Relaxed point defects in Sc2AlN (C2/c)

Each is one defect in a periodic cell, named by the atoms that it adds and removes. Nearby atoms may have rearranged, and its site needn't be the most stable one. Unless it was free, the lattice is the bulk crystal's, which may come from another functional.

One Al vacancy (Al17N18Sc36, net moment 0.9 μB), relaxed in r2SCAN:
71
Lattice="-4.8194 8.3428 0 -4.8194 -8.3428 0 -3.2354 0 14.4432" pbc="T T T"
N -5.606 -6.976 0.05
N -7.231 -4.164 0.008
N -4.032 -4.131 0.007
N -8.854 -1.352 0
N -2.41 -1.385 0
N -7.24 1.405 0.014
N -4.023 1.437 0.016
N -5.603 4.143 -0.001
Sc -4.002 -6.034 1.194
Sc -2.42 -3.235 1.178
Sc -7.242 -0.452 1.179
Sc -4.014 -0.465 1.179
Sc -2.433 2.325 1.194
Sc -4.015 5.094 1.179
Sc -5.613 -3.184 1.321
Sc -0.796 -0.484 1.342
Sc -5.614 2.336 1.343
Al -7.648 -2.088 3.612
Al -3.609 -2.088 3.61
Al -5.628 -0.046 3.611
Al -8.426 0.694 3.609
Al -2.83 0.694 3.612
Al -7.648 3.505 3.612
Al -3.608 3.505 3.609
Al -5.628 5.491 3.611
Sc -5.644 -3.184 5.901
Sc -10.461 -0.484 5.88
Sc -5.643 2.336 5.879
Sc -7.255 -6.034 6.028
Sc -8.836 -3.235 6.043
Sc -7.243 -0.465 6.043
Sc -4.015 -0.452 6.043
Sc -8.824 2.325 6.028
Sc -7.242 5.094 6.043
N -5.65 -6.976 7.172
N -4.025 -4.164 7.213
N -7.225 -4.131 7.214
N -8.846 -1.385 7.221
N -5.654 -1.413 7.226
N -2.402 -1.352 7.221
N -7.233 1.437 7.206
N -4.017 1.405 7.207
N -5.653 4.143 7.223
Sc -5.636 -5.08 8.374
Sc -4.032 -2.315 8.398
Sc -8.862 0.467 8.387
Sc -5.635 0.485 8.391
Sc -4.034 3.249 8.392
Sc -5.634 6.039 8.397
Sc -7.234 -2.313 8.572
Sc -2.408 0.466 8.558
Sc -7.234 3.246 8.563
Al -7.246 -5.49 10.832
Al -9.305 -3.5 10.838
Al -5.187 -3.5 10.827
Al -10.008 -0.712 10.831
Al -4.484 -0.712 10.834
Al -7.246 0.08 10.832
Al -9.312 2.064 10.827
Al -5.179 2.064 10.838
Al -7.246 5.628 10.832
Sc -7.258 -2.313 13.092
Sc -12.084 0.466 13.106
Sc -7.258 3.246 13.102
Sc -8.856 -5.08 13.291
Sc -10.46 -2.315 13.266
Sc -8.857 0.485 13.274
Sc -5.63 0.467 13.277
Sc -10.458 3.249 13.272
Sc -8.857 6.039 13.268
N -8.838 -1.413 14.439
